Relaxed surfaces of GeCeO4 (I41/a)

Miller indices refer to the conventional cell with roughly a = 5.1 Å, c = 11.2 Å. A slab's termination, or an adsorbate's site, needn't be the most stable one. Unless it was free, the lattice is the bulk crystal's, which may come from another functional.

A (001) slab with H added as an adsorbate (4 Ce, 4 Ge, 1 H and 16 O atoms, net moment 0.6 μB), relaxed in r2SCAN with the first 8 atoms held:
25
Lattice="5.0746 0 0 0 5.0746 0 0 0 25.8126" pbc="T T F"
O 3.517 2.585 6.583
O 1.549 5.025 6.582
Ge 2.534 3.806 7.39
Ce 5.073 1.27 7.457
O 1.261 2.93 8.293
O 3.807 4.682 8.292
O 1.225 0.449 9.38
O 3.846 2.09 9.38
Ge 2.537 1.269 10.233
Ce 0.002 3.806 10.235
O 1.738 2.555 11.15
O 3.329 5.053 11.151
O 4.276 2.568 12.224
O 0.773 5.029 12.26
Ce 2.55 3.801 12.986
Ge 5.044 1.263 13.138
O 3.746 0.5 14.067
O 1.255 2.054 14.063
O 3.558 3.107 15.228
O 1.169 4.564 15.271
H 1.883 3.936 15.531
Ce 2.453 1.355 15.993
Ge 4.834 3.822 16.233
O 0.773 2.606 16.944
O 3.967 0.023 17.005

A (001) slab with H added as an adsorbate (4 Ce, 4 Ge, 1 H and 16 O atoms, net moment 1 μB), relaxed in r2SCAN with the first 8 atoms held:
25
Lattice="5.0746 0 0 0 5.0746 0 0 0 25.8126" pbc="T T F"
O 3.517 2.585 6.583
O 1.549 5.025 6.582
Ge 2.534 3.806 7.39
Ce 5.073 1.27 7.457
O 1.261 2.93 8.293
O 3.807 4.682 8.292
O 1.225 0.449 9.38
O 3.846 2.09 9.38
Ge 2.536 1.269 10.242
Ce 5.07 3.807 10.236
O 1.73 2.557 11.15
O 3.343 5.06 11.154
O 4.279 2.581 12.203
O 0.792 5.029 12.21
Ce 2.538 3.801 13.041
Ge 5.068 1.266 13.06
O 3.785 0.5 14.009
O 1.264 2.051 14.016
O 3.73 3.047 15.19
O 1.301 4.563 15.18
Ce 2.523 1.252 15.794
Ge 0.069 3.648 16.016
O 0.81 2.331 16.894
O 4.342 4.945 17.045
H 4.955 0.607 17.241

A (001) slab (4 Ce, 4 Ge and 16 O atoms), relaxed in r2SCAN with the first 8 atoms held:
24
Lattice="5.0746 0 0 0 5.0746 0 0 0 25.8126" pbc="T T F"
O 3.517 2.585 6.583
O 1.549 5.025 6.582
Ge 2.534 3.806 7.39
Ce 5.073 1.27 7.457
O 1.261 2.93 8.293
O 3.807 4.682 8.292
O 1.225 0.449 9.38
O 3.846 2.09 9.38
Ge 2.536 1.269 10.247
Ce 5.073 3.807 10.246
O 1.728 2.571 11.136
O 3.344 5.044 11.137
O 4.265 2.568 12.175
O 0.805 5.041 12.175
Ge 5.072 1.268 13.065
Ce 2.536 3.805 13.066
O 3.763 0.447 13.933
O 1.309 2.088 13.931
O 3.8 2.928 15.018
O 1.271 4.68 15.02
Ce 2.535 1.267 15.856
Ge 5.072 3.804 15.92
O 0.982 2.583 16.728
O 4.088 5.023 16.729
